Relaxed structures from a DFT study of an adlayer of atomic Cl on Co/Si-terminated CoSi2(110)

They can include metastable forms and reference structures, such as a clean host or a free molecule. Learned potentials proposed many of the starting structures, and made any amorphous part.

A slab (Cl15Co30Si60), relaxed in rev-vdW-DF2 with the first 54 atoms held:
105
Lattice="11.3475 0 0 -3.7825 10.6985 0 0 0 22.5" pbc="T T F"
Co 0 0 6
Si 6.935 0.446 6
Si 9.456 1.337 6
Co 5.043 1.783 6
Si 0.63 2.229 6
Si 3.152 3.12 6
Co -1.261 3.566 6
Si 5.674 4.012 6
Si 8.195 4.904 6
Co 3.783 5.349 6
Si -0.63 5.795 6
Si 1.891 6.687 6
Co -2.522 7.132 6
Si 4.413 7.578 6
Si 6.935 8.47 6
Co 2.522 8.915 6
Si -1.891 9.361 6
Si 0.63 10.253 6
Si 1.261 0.446 7.891
Co 8.195 0.892 7.891
Si 3.783 1.337 7.891
Si 6.304 2.229 7.891
Co 1.891 2.675 7.891
Si 8.826 3.12 7.891
Si 0 4.012 7.891
Co 6.935 4.458 7.891
Si 2.522 4.904 7.891
Si 5.043 5.795 7.891
Co 0.63 6.241 7.891
Si 7.565 6.687 7.891
Si -1.261 7.578 7.891
Co 5.674 8.024 7.891
Si 1.261 8.47 7.891
Si 3.782 9.361 7.891
Co -0.63 9.807 7.891
Si 6.304 10.253 7.891
Co 0 0 9.783
Si 6.935 0.446 9.783
Si 9.456 1.337 9.783
Co 5.043 1.783 9.783
Si 0.63 2.229 9.783
Si 3.152 3.12 9.783
Co -1.261 3.566 9.783
Si 5.674 4.012 9.783
Si 8.195 4.904 9.783
Co 3.783 5.349 9.783
Si -0.63 5.795 9.783
Si 1.891 6.687 9.783
Co -2.522 7.132 9.783
Si 4.413 7.578 9.783
Si 6.935 8.47 9.783
Co 2.522 8.915 9.783
Si -1.891 9.361 9.783
Si 0.63 10.253 9.783
Si 1.277 0.42 11.606
Si 8.817 3.15 11.607
Si 0.001 4.016 11.648
Si 2.513 4.94 11.622
Si 5.068 5.779 11.629
Si -1.27 7.582 11.644
Si 3.794 9.351 11.587
Si 6.297 10.246 11.62
Co 8.151 0.904 11.679
Si 3.825 1.317 11.668
Si 6.252 2.233 11.686
Co 1.923 2.669 11.693
Si 7.587 6.666 11.679
Si 1.259 8.488 11.657
Co 0.595 6.231 11.802
Co 5.716 8.041 11.767
Co -0.615 9.825 11.816
Co 6.93 4.429 11.858
Si 6.802 0.336 13.331
Si 9.512 1.377 13.285
Si 0.57 2.165 13.31
Si 3.319 3.182 13.303
Si 4.334 7.582 13.37
Co 11.302 0.018 13.475
Co -1.223 3.512 13.52
Si 8.305 4.869 13.509
Co 3.834 5.316 13.473
Si 1.961 6.727 13.451
Co -2.486 7.113 13.507
Co 2.572 8.866 13.496
Si -1.987 9.376 13.464
Co 5.035 1.729 13.603
Si 7.012 8.482 13.65
Si 5.654 3.95 13.742
Si -0.642 5.708 13.691
Si 0.696 10.16 13.724
Cl 5.026 6.482 15.005
Cl -1.153 8.105 14.992
Cl 9.531 0.332 15.094
Cl 1.384 0.066 15.196
Cl 6.607 1.222 15.236
Cl 3.395 2.263 15.211
Cl 8.669 3.247 15.163
Cl 2.291 5.441 15.167
Cl 0.413 2.947 15.257
Cl 7.907 6.029 15.253
Cl 3.24 8.825 15.624
Cl -0.455 5.636 15.919
Cl 6.795 8.552 15.855
Cl 0.471 10.147 15.9
Cl 5.827 3.969 15.95

A slab (Cl15Co30Si60), relaxed in rev-vdW-DF2 with the first 54 atoms held:
105
Lattice="11.3475 0 0 -3.7825 10.6985 0 0 0 22.5" pbc="T T F"
Co 0 0 6
Si 6.935 0.446 6
Si 9.456 1.337 6
Co 5.043 1.783 6
Si 0.63 2.229 6
Si 3.152 3.12 6
Co -1.261 3.566 6
Si 5.674 4.012 6
Si 8.195 4.904 6
Co 3.783 5.349 6
Si -0.63 5.795 6
Si 1.891 6.687 6
Co -2.522 7.132 6
Si 4.413 7.578 6
Si 6.935 8.47 6
Co 2.522 8.915 6
Si -1.891 9.361 6
Si 0.63 10.253 6
Si 1.261 0.446 7.891
Co 8.195 0.892 7.891
Si 3.783 1.337 7.891
Si 6.304 2.229 7.891
Co 1.891 2.675 7.891
Si 8.826 3.12 7.891
Si 0 4.012 7.891
Co 6.935 4.458 7.891
Si 2.522 4.904 7.891
Si 5.043 5.795 7.891
Co 0.63 6.241 7.891
Si 7.565 6.687 7.891
Si -1.261 7.578 7.891
Co 5.674 8.024 7.891
Si 1.261 8.47 7.891
Si 3.782 9.361 7.891
Co -0.63 9.807 7.891
Si 6.304 10.253 7.891
Co 0 0 9.783
Si 6.935 0.446 9.783
Si 9.456 1.337 9.783
Co 5.043 1.783 9.783
Si 0.63 2.229 9.783
Si 3.152 3.12 9.783
Co -1.261 3.566 9.783
Si 5.674 4.012 9.783
Si 8.195 4.904 9.783
Co 3.783 5.349 9.783
Si -0.63 5.795 9.783
Si 1.891 6.687 9.783
Co -2.522 7.132 9.783
Si 4.413 7.578 9.783
Si 6.935 8.47 9.783
Co 2.522 8.915 9.783
Si -1.891 9.361 9.783
Si 0.63 10.253 9.783
Si 8.803 3.138 11.585
Si 0.015 3.988 11.635
Si 2.536 4.895 11.627
Si 5.043 5.79 11.628
Si -1.245 7.586 11.585
Si 1.276 8.49 11.643
Si 3.809 9.357 11.574
Si 6.313 10.272 11.646
Si 1.24 0.444 11.673
Co 8.173 0.91 11.697
Si 3.807 1.316 11.677
Si 6.249 2.211 11.7
Co 0.654 6.231 11.698
Si 7.563 6.687 11.67
Co 1.883 2.652 11.81
Co 6.878 4.431 11.821
Co 5.713 8.056 11.794
Co -0.613 9.809 11.797
Si 6.822 0.313 13.337
Si 9.505 1.439 13.351
Si 3.306 3.142 13.389
Si 8.254 4.92 13.417
Si -0.678 5.813 13.355
Si 2.003 6.698 13.395
Si 4.371 7.558 13.43
Si -2.018 9.311 13.382
Co 11.292 0.021 13.524
Co -1.268 3.602 13.459
Co 3.846 5.275 13.491
Co -2.482 7.134 13.505
Co 2.6 8.842 13.455
Co 5.041 1.65 13.618
Si 0.555 2.238 13.669
Si 5.66 3.872 13.742
Si 7.011 8.468 13.686
Si 0.701 10.077 13.718
Cl -0.777 7.689 14.894
Cl 8.585 2.962 14.971
Cl 5.164 6.351 14.957
Cl 9.556 0.188 15.069
Cl 3.471 2.092 15.229
Cl -0.418 4.824 15.213
Cl 2.315 5.566 15.239
Cl -2.272 10.385 15.177
Cl 6.563 1.065 15.304
Cl 8.066 5.901 15.298
Cl 3.41 8.732 15.543
Cl 0.649 2.327 15.867
Cl 6.82 8.43 15.902
Cl 0.526 9.932 15.91
Cl 5.878 3.873 15.952

A slab (Cl16Co30Si60), relaxed in rev-vdW-DF2 with the first 54 atoms held:
106
Lattice="11.3475 0 0 -3.7825 10.6985 0 0 0 22.5" pbc="T T F"
Co 0 0 6
Si 6.935 0.446 6
Si 9.456 1.337 6
Co 5.043 1.783 6
Si 0.63 2.229 6
Si 3.152 3.12 6
Co -1.261 3.566 6
Si 5.674 4.012 6
Si 8.195 4.904 6
Co 3.783 5.349 6
Si -0.63 5.795 6
Si 1.891 6.687 6
Co -2.522 7.132 6
Si 4.413 7.578 6
Si 6.935 8.47 6
Co 2.522 8.915 6
Si -1.891 9.361 6
Si 0.63 10.253 6
Si 1.261 0.446 7.891
Co 8.195 0.892 7.891
Si 3.783 1.337 7.891
Si 6.304 2.229 7.891
Co 1.891 2.675 7.891
Si 8.826 3.12 7.891
Si 0 4.012 7.891
Co 6.935 4.458 7.891
Si 2.522 4.904 7.891
Si 5.043 5.795 7.891
Co 0.63 6.241 7.891
Si 7.565 6.687 7.891
Si -1.261 7.578 7.891
Co 5.674 8.024 7.891
Si 1.261 8.47 7.891
Si 3.782 9.361 7.891
Co -0.63 9.807 7.891
Si 6.304 10.253 7.891
Co 0 0 9.783
Si 6.935 0.446 9.783
Si 9.456 1.337 9.783
Co 5.043 1.783 9.783
Si 0.63 2.229 9.783
Si 3.152 3.12 9.783
Co -1.261 3.566 9.783
Si 5.674 4.012 9.783
Si 8.195 4.904 9.783
Co 3.783 5.349 9.783
Si -0.63 5.795 9.783
Si 1.891 6.687 9.783
Co -2.522 7.132 9.783
Si 4.413 7.578 9.783
Si 6.935 8.47 9.783
Co 2.522 8.915 9.783
Si -1.891 9.361 9.783
Si 0.63 10.253 9.783
Si 8.774 3.106 11.535
Si 1.248 0.464 11.648
Si -0.015 4.007 11.646
Si 2.529 4.896 11.588
Si 5.081 5.809 11.629
Si -1.271 7.593 11.642
Si 1.235 8.474 11.639
Si 3.795 9.337 11.585
Co 8.18 0.872 11.707
Si 3.802 1.346 11.673
Si 6.265 2.222 11.665
Si 7.58 6.679 11.653
Si 6.341 10.263 11.666
Co 1.887 2.68 11.79
Co 6.923 4.428 11.826
Co 0.6 6.227 11.757
Co 5.733 8.058 11.794
Co -0.622 9.838 11.808
Si 6.819 0.342 13.33
Si 9.549 1.378 13.33
Si 3.26 3.205 13.401
Co 9.975 3.541 13.37
Si 1.985 6.654 13.357
Si 4.377 7.614 13.418
Co 0.003 0.086 13.549
Si 8.237 4.921 13.497
Co 3.847 5.372 13.458
Co -2.532 7.16 13.491
Co 2.5 8.877 13.472
Si -1.955 9.372 13.472
Co 5.054 1.766 13.555
Si 0.533 2.356 13.6
Si -0.697 5.704 13.556
Si 5.65 3.986 13.714
Si 6.986 8.574 13.678
Si 0.682 10.236 13.697
Cl 2.27 4.756 14.897
Cl 4.058 9.393 14.963
Cl 1.532 0.059 15.137
Cl -1.28 8.086 15.082
Cl 6.677 1.373 15.17
Cl 3.549 2.139 15.22
Cl 8.77 3.399 15.229
Cl 7.715 6.113 15.153
Cl 4.715 6.546 15.223
Cl 1.658 7.608 15.22
Cl 9.799 0.643 15.294
Cl -0.433 5.503 15.692
Cl 0.59 2.678 15.751
Cl 5.825 4.024 15.921
Cl 6.821 8.63 15.895
Cl 0.593 10.171 15.923

A slab (Cl16Co30Si60), relaxed in rev-vdW-DF2 with the first 54 atoms held:
106
Lattice="11.3475 0 0 -3.7825 10.6985 0 0 0 22.5" pbc="T T F"
Co 0 0 6
Si 6.935 0.446 6
Si 9.456 1.337 6
Co 5.043 1.783 6
Si 0.63 2.229 6
Si 3.152 3.12 6
Co -1.261 3.566 6
Si 5.674 4.012 6
Si 8.195 4.904 6
Co 3.783 5.349 6
Si -0.63 5.795 6
Si 1.891 6.687 6
Co -2.522 7.132 6
Si 4.413 7.578 6
Si 6.935 8.47 6
Co 2.522 8.915 6
Si -1.891 9.361 6
Si 0.63 10.253 6
Si 1.261 0.446 7.891
Co 8.195 0.892 7.891
Si 3.783 1.337 7.891
Si 6.304 2.229 7.891
Co 1.891 2.675 7.891
Si 8.826 3.12 7.891
Si 0 4.012 7.891
Co 6.935 4.458 7.891
Si 2.522 4.904 7.891
Si 5.043 5.795 7.891
Co 0.63 6.241 7.891
Si 7.565 6.687 7.891
Si -1.261 7.578 7.891
Co 5.674 8.024 7.891
Si 1.261 8.47 7.891
Si 3.782 9.361 7.891
Co -0.63 9.807 7.891
Si 6.304 10.253 7.891
Co 0 0 9.783
Si 6.935 0.446 9.783
Si 9.456 1.337 9.783
Co 5.043 1.783 9.783
Si 0.63 2.229 9.783
Si 3.152 3.12 9.783
Co -1.261 3.566 9.783
Si 5.674 4.012 9.783
Si 8.195 4.904 9.783
Co 3.783 5.349 9.783
Si -0.63 5.795 9.783
Si 1.891 6.687 9.783
Co -2.522 7.132 9.783
Si 4.413 7.578 9.783
Si 6.935 8.47 9.783
Co 2.522 8.915 9.783
Si -1.891 9.361 9.783
Si 0.63 10.253 9.783
Si 8.819 3.128 11.592
Si 0.013 3.994 11.639
Si 2.535 4.861 11.595
Si 5.064 5.804 11.625
Si 7.545 6.678 11.626
Si -1.273 7.622 11.593
Si 1.249 8.488 11.639
Si 3.79 9.354 11.591
Si 1.239 0.449 11.668
Co 8.196 0.892 11.749
Si 3.805 1.334 11.668
Si 6.267 2.205 11.678
Co 0.631 6.241 11.688
Si 6.342 10.276 11.679
Co 1.885 2.657 11.823
Co 6.896 4.418 11.784
Co 5.713 8.064 11.782
Co -0.623 9.826 11.823
Si -0.757 5.819 13.297
Si 2.019 6.663 13.298
Si 6.83 0.334 13.369
Si 9.561 1.448 13.371
Si 8.224 4.889 13.416
Si 4.386 7.593 13.414
Si 3.233 3.163 13.467
Co -1.249 3.629 13.491
Co 3.832 5.335 13.455
Co 8.778 7.146 13.454
Co 2.511 8.851 13.491
Si -1.972 9.319 13.466
Co -0.002 0.085 13.563
Co 5.047 1.698 13.56
Si 0.581 2.318 13.717
Si 5.637 3.916 13.673
Si 6.972 8.564 13.673
Si 0.681 10.161 13.717
Cl 8.55 3.176 14.999
Cl 2.458 4.593 15.047
Cl -1.181 7.88 15.036
Cl 4.061 9.302 14.999
Cl 3.539 1.922 15.189
Cl -0.428 5.059 15.247
Cl 7.808 6 15.163
Cl 4.813 6.479 15.156
Cl -2.28 10.546 15.196
Cl 9.809 0.583 15.298
Cl 6.583 1.196 15.298
Cl 1.699 7.414 15.253
Cl 0.7 2.486 15.946
Cl 5.787 3.942 15.889
Cl 6.822 8.536 15.889
Cl 0.565 9.989 15.947

A slab (Cl16Co30Si60), relaxed in rev-vdW-DF2 with the first 54 atoms held:
106
Lattice="11.3475 0 0 -3.7825 10.6985 0 0 0 22.5" pbc="T T F"
Co 0 0 6
Si 6.935 0.446 6
Si 9.456 1.337 6
Co 5.043 1.783 6
Si 0.63 2.229 6
Si 3.152 3.12 6
Co -1.261 3.566 6
Si 5.674 4.012 6
Si 8.195 4.904 6
Co 3.783 5.349 6
Si -0.63 5.795 6
Si 1.891 6.687 6
Co -2.522 7.132 6
Si 4.413 7.578 6
Si 6.935 8.47 6
Co 2.522 8.915 6
Si -1.891 9.361 6
Si 0.63 10.253 6
Si 1.261 0.446 7.891
Co 8.195 0.892 7.891
Si 3.783 1.337 7.891
Si 6.304 2.229 7.891
Co 1.891 2.675 7.891
Si 8.826 3.12 7.891
Si 0 4.012 7.891
Co 6.935 4.458 7.891
Si 2.522 4.904 7.891
Si 5.043 5.795 7.891
Co 0.63 6.241 7.891
Si 7.565 6.687 7.891
Si -1.261 7.578 7.891
Co 5.674 8.024 7.891
Si 1.261 8.47 7.891
Si 3.782 9.361 7.891
Co -0.63 9.807 7.891
Si 6.304 10.253 7.891
Co 0 0 9.783
Si 6.935 0.446 9.783
Si 9.456 1.337 9.783
Co 5.043 1.783 9.783
Si 0.63 2.229 9.783
Si 3.152 3.12 9.783
Co -1.261 3.566 9.783
Si 5.674 4.012 9.783
Si 8.195 4.904 9.783
Co 3.783 5.349 9.783
Si -0.63 5.795 9.783
Si 1.891 6.687 9.783
Co -2.522 7.132 9.783
Si 4.413 7.578 9.783
Si 6.935 8.47 9.783
Co 2.522 8.915 9.783
Si -1.891 9.361 9.783
Si 0.63 10.253 9.783
Si 1.321 0.458 11.518
Si 8.766 3.108 11.519
Si 2.509 4.869 11.584
Si 5.073 5.817 11.624
Si 1.231 8.448 11.624
Si 3.796 9.395 11.584
Si 3.812 1.356 11.681
Si 6.275 2.211 11.681
Si -0.054 3.962 11.677
Si 7.575 6.682 11.658
Si -1.27 7.582 11.657
Si 6.358 10.303 11.678
Co 8.244 0.917 11.839
Co 1.842 2.649 11.84
Co 6.906 4.435 11.831
Co 0.579 6.184 11.758
Co 5.726 8.081 11.759
Co -0.602 9.829 11.831
Si 1.966 6.658 13.337
Si 4.339 7.607 13.337
Co 0.208 0.114 13.375
Si 6.852 0.361 13.418
Si 3.235 3.205 13.42
Co 9.88 3.454 13.374
Co 3.82 5.375 13.448
Co 2.485 8.889 13.448
Si 8.181 4.931 13.541
Co -2.521 7.132 13.503
Si -1.876 9.334 13.541
Co 5.044 1.783 13.561
Si -0.729 5.618 13.557
Si 7.034 8.648 13.557
Si 9.616 1.191 13.694
Si 0.471 2.377 13.697
Si 5.62 4.006 13.725
Si 0.685 10.259 13.725
Cl 2.283 4.758 14.926
Cl 4.023 9.507 14.925
Cl 1.445 0.065 15.197
Cl 6.58 1.452 15.214
Cl 3.509 2.115 15.215
Cl 8.644 3.501 15.198
Cl 7.627 6.197 15.156
Cl 4.671 6.641 15.185
Cl 1.635 7.624 15.186
Cl -1.322 8.068 15.155
Cl -0.445 5.484 15.69
Cl 6.751 8.781 15.69
Cl 9.506 0.876 15.816
Cl 0.582 2.69 15.819
Cl 5.726 4.098 15.942
Cl 0.58 10.166 15.941

A slab (Cl16Co30Si60), relaxed in rev-vdW-DF2 with the first 54 atoms held:
106
Lattice="11.3475 0 0 -3.7825 10.6985 0 0 0 22.5" pbc="T T F"
Co 0 0 6
Si 6.935 0.446 6
Si 9.456 1.337 6
Co 5.043 1.783 6
Si 0.63 2.229 6
Si 3.152 3.12 6
Co -1.261 3.566 6
Si 5.674 4.012 6
Si 8.195 4.904 6
Co 3.783 5.349 6
Si -0.63 5.795 6
Si 1.891 6.687 6
Co -2.522 7.132 6
Si 4.413 7.578 6
Si 6.935 8.47 6
Co 2.522 8.915 6
Si -1.891 9.361 6
Si 0.63 10.253 6
Si 1.261 0.446 7.891
Co 8.195 0.892 7.891
Si 3.783 1.337 7.891
Si 6.304 2.229 7.891
Co 1.891 2.675 7.891
Si 8.826 3.12 7.891
Si 0 4.012 7.891
Co 6.935 4.458 7.891
Si 2.522 4.904 7.891
Si 5.043 5.795 7.891
Co 0.63 6.241 7.891
Si 7.565 6.687 7.891
Si -1.261 7.578 7.891
Co 5.674 8.024 7.891
Si 1.261 8.47 7.891
Si 3.782 9.361 7.891
Co -0.63 9.807 7.891
Si 6.304 10.253 7.891
Co 0 0 9.783
Si 6.935 0.446 9.783
Si 9.456 1.337 9.783
Co 5.043 1.783 9.783
Si 0.63 2.229 9.783
Si 3.152 3.12 9.783
Co -1.261 3.566 9.783
Si 5.674 4.012 9.783
Si 8.195 4.904 9.783
Co 3.783 5.349 9.783
Si -0.63 5.795 9.783
Si 1.891 6.687 9.783
Co -2.522 7.132 9.783
Si 4.413 7.578 9.783
Si 6.935 8.47 9.783
Co 2.522 8.915 9.783
Si -1.891 9.361 9.783
Si 0.63 10.253 9.783
Si 1.313 0.46 11.534
Si 8.838 3.102 11.647
Si 2.509 4.928 11.585
Si 5.069 5.791 11.638
Si 7.575 6.671 11.642
Si 1.224 8.455 11.63
Si 3.775 9.368 11.588
Si 6.32 10.258 11.646
Si 3.821 1.344 11.664
Si 6.284 2.22 11.673
Co 1.906 2.693 11.706
Si -0.037 4.002 11.666
Si -1.276 7.585 11.653
Co 8.2 0.886 11.79
Co 6.926 4.426 11.807
Co 0.571 6.207 11.795
Co 5.704 8.038 11.757
Co -0.619 9.837 11.825
Si 0.537 2.187 13.33
Si 3.267 3.223 13.329
Co 0.114 0.025 13.37
Si 6.826 0.361 13.401
Si 1.928 6.65 13.419
Si 4.32 7.611 13.357
Co 10.084 3.478 13.548
Si 8.259 4.891 13.471
Co 3.804 5.386 13.471
Co -2.511 7.103 13.492
Co 2.458 8.893 13.459
Si -1.933 9.341 13.495
Si 9.555 1.208 13.601
Co 5.032 1.797 13.555
Si 7.002 8.56 13.557
Si 5.622 4.026 13.695
Si -0.681 5.688 13.678
Si 0.654 10.276 13.714
Cl 4.038 9.505 14.896
Cl 2.249 4.868 14.965
Cl 8.552 3.499 15.132
Cl 7.59 6.175 15.086
Cl -1.407 8.149 15.15
Cl 1.315 0.162 15.231
Cl 6.536 1.42 15.223
Cl 3.408 2.187 15.166
Cl 4.651 6.653 15.217
Cl 1.594 7.716 15.226
Cl 0.288 2.921 15.293
Cl 6.738 8.756 15.695
Cl 9.498 0.885 15.752
Cl 5.71 4.09 15.92
Cl -0.517 5.632 15.895
Cl 0.478 10.238 15.921

A slab (Cl17Co30Si60), relaxed in rev-vdW-DF2 with the first 54 atoms held:
107
Lattice="11.3475 0 0 -3.7825 10.6985 0 0 0 22.5" pbc="T T F"
Co 0 0 6
Si 6.935 0.446 6
Si 9.456 1.337 6
Co 5.043 1.783 6
Si 0.63 2.229 6
Si 3.152 3.12 6
Co -1.261 3.566 6
Si 5.674 4.012 6
Si 8.195 4.904 6
Co 3.783 5.349 6
Si -0.63 5.795 6
Si 1.891 6.687 6
Co -2.522 7.132 6
Si 4.413 7.578 6
Si 6.935 8.47 6
Co 2.522 8.915 6
Si -1.891 9.361 6
Si 0.63 10.253 6
Si 1.261 0.446 7.891
Co 8.195 0.892 7.891
Si 3.783 1.337 7.891
Si 6.304 2.229 7.891
Co 1.891 2.675 7.891
Si 8.826 3.12 7.891
Si 0 4.012 7.891
Co 6.935 4.458 7.891
Si 2.522 4.904 7.891
Si 5.043 5.795 7.891
Co 0.63 6.241 7.891
Si 7.565 6.687 7.891
Si -1.261 7.578 7.891
Co 5.674 8.024 7.891
Si 1.261 8.47 7.891
Si 3.782 9.361 7.891
Co -0.63 9.807 7.891
Si 6.304 10.253 7.891
Co 0 0 9.783
Si 6.935 0.446 9.783
Si 9.456 1.337 9.783
Co 5.043 1.783 9.783
Si 0.63 2.229 9.783
Si 3.152 3.12 9.783
Co -1.261 3.566 9.783
Si 5.674 4.012 9.783
Si 8.195 4.904 9.783
Co 3.783 5.349 9.783
Si -0.63 5.795 9.783
Si 1.891 6.687 9.783
Co -2.522 7.132 9.783
Si 4.413 7.578 9.783
Si 6.935 8.47 9.783
Co 2.522 8.915 9.783
Si -1.891 9.361 9.783
Si 0.63 10.253 9.783
Si 3.776 1.339 11.587
Si 6.322 2.217 11.633
Si 8.837 3.076 11.594
Si 0.021 4.024 11.625
Si 2.499 4.893 11.623
Si 5.033 5.837 11.595
Si 7.554 6.707 11.643
Si -1.256 7.568 11.596
Si 1.221 0.419 11.684
Co 6.94 4.463 11.683
Si 1.293 8.498 11.683
Si 3.756 9.363 11.674
Si 6.323 10.249 11.667
Co 8.187 0.87 11.822
Co 1.847 2.631 11.776
Co 0.67 6.283 11.784
Co 5.681 8.044 11.824
Co -0.636 9.803 11.75
Si 5.566 4.038 13.309
Si 8.32 4.876 13.306
Si 3.18 3.108 13.405
Co -1.213 3.552 13.45
Co 3.734 5.359 13.447
Si -0.651 5.809 13.425
Si -2.001 9.247 13.378
Si 0.699 10.373 13.402
Si 9.53 1.378 13.471
Co 5.06 1.855 13.469
Co 8.814 7.064 13.499
Si 4.329 7.536 13.467
Co 2.502 8.999 13.564
Co 7.561 10.603 13.563
Si 6.882 0.535 13.72
Si 0.596 2.127 13.671
Si 1.928 6.769 13.685
Si 6.979 8.369 13.729
Cl 3.513 1.335 14.94
Cl 8.752 2.815 15.036
Cl 5.115 6.1 15.029
Cl -0.977 7.501 15.003
Cl 9.843 0.145 15.195
Cl 5.85 3.278 15.25
Cl 2.803 4.182 15.166
Cl -0.218 4.679 15.152
Cl 4.02 8.768 15.189
Cl 7.999 5.631 15.257
Cl 0.995 9.476 15.311
Cl -2.245 10.09 15.313
Cl 0.772 2.144 15.841
Cl 6.993 0.713 15.911
Cl 1.79 6.725 15.878
Cl 6.854 8.201 15.941
Cl 3.951 2.521 17.795
